Relaxed structures: Fm-3m PbTe(110) on P4mm PbTiO3(100)

3 cells of PbTe(110) on 6 of PbTiO3(100), with [1-1-2] along [001]; the film is strained by +3.7% and +3.7% in the plane and −2.8% along its normal. The learned potential PET-MAD placed the film on the substrate, for up to three pairs of terminations. DFT then relaxed up to 6 Å on each side of the interface, with the rest of the substrate held and the rest of the film rigid, and the same atoms of each slab alone.

The interface (90 O, 60 Pb, 30 Te and 30 Ti atoms), relaxed in r2SCAN+rVV10:
210
Lattice="0 8.2659 0 -11.686 0 0 0 0 53.76" pbc="T T F"
O -9.741 2.581 6.69
O -5.845 2.581 6.69
O -1.95 2.581 6.69
Pb -11.676 3.959 6.701
Pb -7.781 3.959 6.701
Pb -3.886 3.959 6.701
O -9.741 6.714 6.69
O -5.845 6.714 6.69
O -1.95 6.714 6.69
Pb -11.676 8.092 6.701
Pb -7.781 8.092 6.701
Pb -3.886 8.092 6.701
Ti -9.734 2.214 8.537
Ti -5.839 2.214 8.537
Ti -1.944 2.214 8.537
Ti -9.734 6.347 8.537
Ti -5.839 6.347 8.537
Ti -1.944 6.347 8.537
O -9.745 0.439 8.55
O -5.849 0.439 8.55
O -1.954 0.439 8.55
O -7.793 2.579 8.569
O -3.898 2.579 8.569
O -0.002 2.579 8.569
O -9.745 4.572 8.55
O -5.849 4.572 8.55
O -1.954 4.572 8.55
O -7.793 6.712 8.569
O -3.898 6.712 8.569
O -0.002 6.712 8.569
O -9.742 2.558 10.542
O -5.847 2.558 10.542
O -1.951 2.558 10.542
O -9.742 6.691 10.542
O -5.847 6.691 10.542
O -1.951 6.691 10.542
Pb -11.678 4.118 10.566
Pb -7.783 4.118 10.566
Pb -3.887 4.118 10.566
Pb -11.678 8.251 10.566
Pb -7.783 8.251 10.566
Pb -3.887 8.251 10.566
O -9.738 0.443 12.476
O -5.843 0.443 12.476
O -1.948 0.443 12.476
Ti -9.738 2.231 12.476
Ti -5.843 2.231 12.476
Ti -1.948 2.231 12.476
O -7.791 2.542 12.476
O -3.895 2.542 12.476
O 0 2.542 12.476
O -9.738 4.576 12.476
O -5.843 4.576 12.476
O -1.948 4.576 12.476
Ti -9.738 6.364 12.476
Ti -5.843 6.364 12.476
Ti -1.948 6.364 12.476
O -7.791 6.676 12.476
O -3.895 6.676 12.476
O 0 6.676 12.476
Pb -7.791 0.016 14.423
Pb -3.895 0.016 14.423
Pb 0 0.016 14.423
O -9.738 2.542 14.423
O -5.843 2.542 14.423
O -1.948 2.542 14.423
Pb -7.791 4.149 14.423
Pb -3.895 4.149 14.423
Pb 0 4.149 14.423
O -9.738 6.676 14.423
O -5.843 6.676 14.423
O -1.948 6.676 14.423
O -9.738 0.443 16.371
O -5.843 0.443 16.371
O -1.948 0.443 16.371
Ti -9.738 2.231 16.371
Ti -5.843 2.231 16.371
Ti -1.948 2.231 16.371
O -7.791 2.542 16.371
O -3.895 2.542 16.371
O 0 2.542 16.371
O -9.738 4.576 16.371
O -5.843 4.576 16.371
O -1.948 4.576 16.371
Ti -9.738 6.364 16.371
Ti -5.843 6.364 16.371
Ti -1.948 6.364 16.371
O -7.791 6.676 16.371
O -3.895 6.676 16.371
O 0 6.676 16.371
Pb -7.791 0.016 18.319
Pb -3.895 0.016 18.319
Pb 0 0.016 18.319
O -9.738 2.542 18.319
O -5.843 2.542 18.319
O -1.948 2.542 18.319
Pb -7.791 4.149 18.319
Pb -3.895 4.149 18.319
Pb 0 4.149 18.319
O -9.738 6.676 18.319
O -5.843 6.676 18.319
O -1.948 6.676 18.319
O -9.726 0.435 20.191
Ti -9.741 2.199 20.231
Ti -1.946 2.235 20.223
O -3.894 2.558 20.24
O -5.828 4.589 20.229
O -1.954 4.599 20.237
Ti -5.841 6.366 20.225
O -7.786 6.674 20.241
O -5.847 0.453 20.283
O -1.957 0.467 20.283
Ti -5.831 2.217 20.266
O -7.789 2.544 20.295
O -0.004 2.55 20.253
O -9.744 4.601 20.343
Ti -9.731 6.386 20.26
Ti -1.945 6.371 20.267
O -3.903 6.681 20.27
O 0 6.665 20.275
O -9.779 2.382 22.191
O -2.007 2.628 22.189
Pb -3.951 4.209 22.25
Pb -11.673 4.258 22.218
O -5.89 6.544 22.215
O -1.959 6.638 22.243
O -9.701 6.758 22.218
Pb -7.864 0.069 22.34
Pb -3.807 0.057 22.333
O -5.75 2.577 22.252
Pb -7.737 4.178 22.255
Pb -11.683 0.045 22.39
O -9.716 4.521 23.751
O -5.864 0.377 24.041
O -1.933 0.552 23.976
Ti -9.755 2.284 24.022
Ti -1.944 2.322 23.989
Ti -5.83 6.453 24.021
Ti -5.908 2.134 24.143
O -7.776 2.485 24.091
Ti -9.745 6.248 24.073
O -11.648 6.582 24.109
O -0.031 2.59 24.203
Ti -1.932 6.37 24.161
O -7.826 6.669 24.246
O -3.916 6.681 24.174
O -9.776 0.548 24.285
O -3.864 2.607 24.339
O -2.007 4.618 24.298
O -5.769 4.697 24.392
Pb -4.096 4.296 26.156
Te -9.74 4.939 26.836
Pb -0.117 1.485 26.929
Te -1.957 7.313 26.914
Pb -7.913 7.457 26.932
Te -5.933 2 26.995
Te -1.917 3.191 28.781
Te -5.864 6.101 28.837
Pb -7.866 3.467 28.948
Pb -0.118 5.86 28.933
Pb -3.969 0.465 28.961
Te -9.733 0.63 29.026
Te -5.888 1.934 31.245
Pb -0.045 1.934 31.245
Te -9.783 4.69 31.245
Pb -3.94 4.69 31.245
Pb -7.836 7.445 31.245
Te -1.993 7.445 31.245
Te -9.783 0.557 33.481
Pb -3.94 0.557 33.481
Pb -7.836 3.312 33.481
Te -1.993 3.312 33.481
Te -5.888 6.067 33.481
Pb -0.045 6.067 33.481
Te -5.888 1.934 35.717
Pb -0.045 1.934 35.717
Te -9.783 4.69 35.717
Pb -3.94 4.69 35.717
Pb -7.836 7.445 35.717
Te -1.993 7.445 35.717
Te -9.783 0.557 37.953
Pb -3.94 0.557 37.953
Pb -7.836 3.312 37.953
Te -1.993 3.312 37.953
Te -5.888 6.067 37.953
Pb -0.045 6.067 37.953
Te -5.888 1.934 40.188
Pb -0.045 1.934 40.188
Te -9.783 4.69 40.188
Pb -3.94 4.69 40.188
Pb -7.836 7.445 40.188
Te -1.993 7.445 40.188
Te -9.783 0.557 42.424
Pb -3.94 0.557 42.424
Pb -7.836 3.312 42.424
Te -1.993 3.312 42.424
Te -5.888 6.067 42.424
Pb -0.045 6.067 42.424
Te -5.889 1.93 44.856
Te -9.784 4.685 44.856
Te -1.994 7.44 44.856
Pb -0.045 1.932 44.969
Pb -3.94 4.688 44.969
Pb -7.836 7.443 44.969
Pb -3.935 0.568 46.817
Pb -7.83 3.323 46.817
Pb -0.039 6.078 46.817
Te -9.786 0.552 46.994
Te -1.995 3.308 46.994
Te -5.89 6.063 46.994

The strained slab of Fm-3m PbTe(110) alone (30 Pb and 30 Te atoms), relaxed in r2SCAN+rVV10:
60
Lattice="0 8.2659 0 -11.686 0 0 0 0 33.6" pbc="T T F"
Te -5.824 2.009 6.707
Te -9.719 4.765 6.706
Te -1.929 7.52 6.706
Pb -0.22 1.676 6.857
Pb -4.116 4.431 6.856
Pb -8.011 7.186 6.856
Pb -3.952 0.529 8.749
Pb -7.848 3.285 8.75
Pb -0.057 6.04 8.749
Te -9.748 0.593 8.826
Te -1.958 3.348 8.826
Te -5.853 6.104 8.826
Te -5.891 1.92 11.193
Pb -0.048 1.92 11.193
Te -9.786 4.675 11.193
Pb -3.943 4.675 11.193
Pb -7.838 7.43 11.193
Te -1.996 7.43 11.193
Te -9.786 0.542 13.429
Pb -3.943 0.542 13.429
Pb -7.838 3.297 13.429
Te -1.996 3.297 13.429
Te -5.891 6.053 13.429
Pb -0.048 6.053 13.429
Te -5.891 1.92 15.665
Pb -0.048 1.92 15.665
Te -9.786 4.675 15.665
Pb -3.943 4.675 15.665
Pb -7.838 7.43 15.665
Te -1.996 7.43 15.665
Te -9.786 0.542 17.901
Pb -3.943 0.542 17.901
Pb -7.838 3.297 17.901
Te -1.996 3.297 17.901
Te -5.891 6.053 17.901
Pb -0.048 6.053 17.901
Te -5.891 1.92 20.136
Pb -0.048 1.92 20.136
Te -9.786 4.675 20.136
Pb -3.943 4.675 20.136
Pb -7.838 7.43 20.136
Te -1.996 7.43 20.136
Te -9.786 0.542 22.372
Pb -3.943 0.542 22.372
Pb -7.838 3.297 22.372
Te -1.996 3.297 22.372
Te -5.891 6.053 22.372
Pb -0.048 6.053 22.372
Te -5.892 1.915 24.804
Te -9.787 4.67 24.804
Te -1.996 7.426 24.804
Pb -0.048 1.918 24.917
Pb -3.943 4.673 24.917
Pb -7.838 7.428 24.917
Pb -3.938 0.553 26.765
Pb -7.833 3.308 26.765
Pb -0.042 6.064 26.765
Te -9.789 0.538 26.942
Te -1.998 3.293 26.942
Te -5.893 6.048 26.942

The interface (90 O, 60 Pb, 30 Te and 30 Ti atoms), relaxed in r2SCAN+rVV10:
210
Lattice="0 8.2659 0 -11.686 0 0 0 0 56" pbc="T T F"
O -11.683 2.51 7.567
O -7.788 2.51 7.567
O -3.892 2.51 7.567
O -11.683 6.643 7.567
O -7.788 6.643 7.567
O -3.892 6.643 7.567
O -9.738 0.468 7.678
O -5.842 0.468 7.678
O -1.947 0.468 7.678
O -9.738 4.601 7.678
O -5.842 4.601 7.678
O -1.947 4.601 7.678
Ti -9.741 2.236 7.756
Ti -5.845 2.236 7.756
Ti -1.95 2.236 7.756
Ti -9.741 6.369 7.756
Ti -5.845 6.369 7.756
Ti -1.95 6.369 7.756
Pb -7.791 0.076 9.421
Pb -3.896 0.076 9.421
Pb 0 0.076 9.421
Pb -7.791 4.209 9.421
Pb -3.896 4.209 9.421
Pb 0 4.209 9.421
O -9.738 2.512 9.566
O -5.843 2.512 9.566
O -1.948 2.512 9.566
O -9.738 6.645 9.566
O -5.843 6.645 9.566
O -1.948 6.645 9.566
O -9.74 0.462 11.531
O -5.844 0.462 11.531
O -1.949 0.462 11.531
O -7.79 2.549 11.529
O -3.894 2.549 11.529
O 0.001 2.549 11.529
O -9.74 4.594 11.531
O -5.844 4.594 11.531
O -1.949 4.594 11.531
O -7.79 6.682 11.529
O -3.894 6.682 11.529
O 0.001 6.682 11.529
Ti -9.745 2.227 11.551
Ti -5.849 2.227 11.551
Ti -1.954 2.227 11.551
Ti -9.745 6.36 11.551
Ti -5.849 6.36 11.551
Ti -1.954 6.36 11.551
Pb -7.791 0.016 13.465
Pb -3.895 0.016 13.465
Pb 0 0.016 13.465
O -9.738 2.542 13.465
O -5.843 2.542 13.465
O -1.948 2.542 13.465
Pb -7.791 4.149 13.465
Pb -3.895 4.149 13.465
Pb 0 4.149 13.465
O -9.738 6.676 13.465
O -5.843 6.676 13.465
O -1.948 6.676 13.465
O -9.738 0.443 15.412
O -5.843 0.443 15.412
O -1.948 0.443 15.412
Ti -9.738 2.231 15.412
Ti -5.843 2.231 15.412
Ti -1.948 2.231 15.412
O -7.791 2.542 15.412
O -3.895 2.542 15.412
O 0 2.542 15.412
O -9.738 4.576 15.412
O -5.843 4.576 15.412
O -1.948 4.576 15.412
Ti -9.738 6.364 15.412
Ti -5.843 6.364 15.412
Ti -1.948 6.364 15.412
O -7.791 6.676 15.412
O -3.895 6.676 15.412
O 0 6.676 15.412
Pb -7.791 0.016 17.36
Pb -3.895 0.016 17.36
Pb 0 0.016 17.36
O -9.738 2.542 17.36
O -5.843 2.542 17.36
O -1.948 2.542 17.36
Pb -7.791 4.149 17.36
Pb -3.895 4.149 17.36
Pb 0 4.149 17.36
O -9.738 6.676 17.36
O -5.843 6.676 17.36
O -1.948 6.676 17.36
O -9.738 0.443 19.308
O -5.843 0.443 19.308
O -1.948 0.443 19.308
Ti -9.738 2.231 19.308
Ti -5.843 2.231 19.308
Ti -1.948 2.231 19.308
O -7.791 2.542 19.308
O -3.895 2.542 19.308
O 0 2.542 19.308
O -9.738 4.576 19.308
O -5.843 4.576 19.308
O -1.948 4.576 19.308
Ti -9.738 6.364 19.308
Ti -5.843 6.364 19.308
Ti -1.948 6.364 19.308
O -7.791 6.676 19.308
O -3.895 6.676 19.308
O 0 6.676 19.308
O -9.745 2.556 21.235
O -5.83 2.554 21.242
O -1.955 2.554 21.242
Pb -11.675 4.13 21.214
Pb -7.787 4.126 21.214
Pb -3.897 4.126 21.235
O -9.732 6.689 21.235
O -1.96 6.691 21.246
Pb -7.784 8.256 21.224
Pb -3.88 8.258 21.217
Pb -0.007 8.264 21.23
O -5.84 6.667 21.267
O -7.793 2.551 23.147
O -9.668 0.424 23.2
O -2.01 0.452 23.215
Ti -9.716 2.202 23.225
Ti -5.868 2.202 23.234
Ti -1.923 2.246 23.242
O -11.675 2.538 23.194
O -3.904 2.573 23.233
O -9.816 4.564 23.219
O -5.806 4.591 23.233
O -1.927 4.557 23.235
Ti -1.943 6.336 23.239
Ti -9.756 6.361 23.221
O -7.776 6.681 23.222
O -3.904 6.675 23.224
O -0.008 6.715 23.192
O -5.885 0.405 23.273
Ti -5.814 6.358 23.256
Pb -3.73 0.008 25.003
Pb -11.581 4.007 25.03
Pb -7.815 8.141 25.02
O -9.715 2.556 25.1
O -5.884 2.593 25.059
O -1.939 2.571 25.095
Pb -3.933 3.894 25.128
Pb -7.796 4.063 25.063
O -9.735 6.717 25.052
O -1.94 6.736 25.087
Pb -0.01 8.071 25.191
O -5.89 6.652 25.257
Pb -5.601 6.437 27.63
Pb -9.463 1.101 28.116
Te -11.187 6.795 28.146
Te -3.401 1.272 28.161
Pb -1.655 3.697 28.178
Te -7.273 3.99 28.215
Te -7.318 8.14 29.983
Te -3.39 5.331 30.108
Pb -5.372 2.497 30.216
Te -11.183 2.649 30.171
Pb -9.272 5.375 30.191
Pb -1.534 7.972 30.158
Pb -9.266 1.227 32.508
Te -3.423 1.227 32.508
Te -7.318 3.982 32.508
Pb -1.475 3.982 32.508
Te -11.214 6.737 32.508
Pb -5.371 6.737 32.508
Te -11.214 2.605 34.744
Pb -5.371 2.605 34.744
Pb -9.266 5.36 34.744
Te -3.423 5.36 34.744
Te -7.318 8.115 34.744
Pb -1.475 8.115 34.744
Pb -9.266 1.227 36.98
Te -3.423 1.227 36.98
Te -7.318 3.982 36.98
Pb -1.475 3.982 36.98
Te -11.214 6.737 36.98
Pb -5.371 6.737 36.98
Te -11.214 2.605 39.215
Pb -5.371 2.605 39.215
Pb -9.266 5.36 39.215
Te -3.423 5.36 39.215
Te -7.318 8.115 39.215
Pb -1.475 8.115 39.215
Pb -9.266 1.227 41.451
Te -3.423 1.227 41.451
Te -7.318 3.982 41.451
Pb -1.475 3.982 41.451
Te -11.214 6.737 41.451
Pb -5.371 6.737 41.451
Te -11.214 2.605 43.687
Pb -5.371 2.605 43.687
Pb -9.266 5.36 43.687
Te -3.423 5.36 43.687
Te -7.318 8.115 43.687
Pb -1.475 8.115 43.687
Te -3.424 1.222 46.119
Te -7.319 3.978 46.119
Te -11.215 6.733 46.119
Pb -9.266 1.225 46.232
Pb -1.476 3.98 46.232
Pb -5.371 6.735 46.232
Pb -5.365 2.615 48.08
Pb -9.261 5.371 48.08
Pb -1.47 8.126 48.08
Te -11.216 2.6 48.257
Te -3.426 5.355 48.257
Te -7.321 8.111 48.257
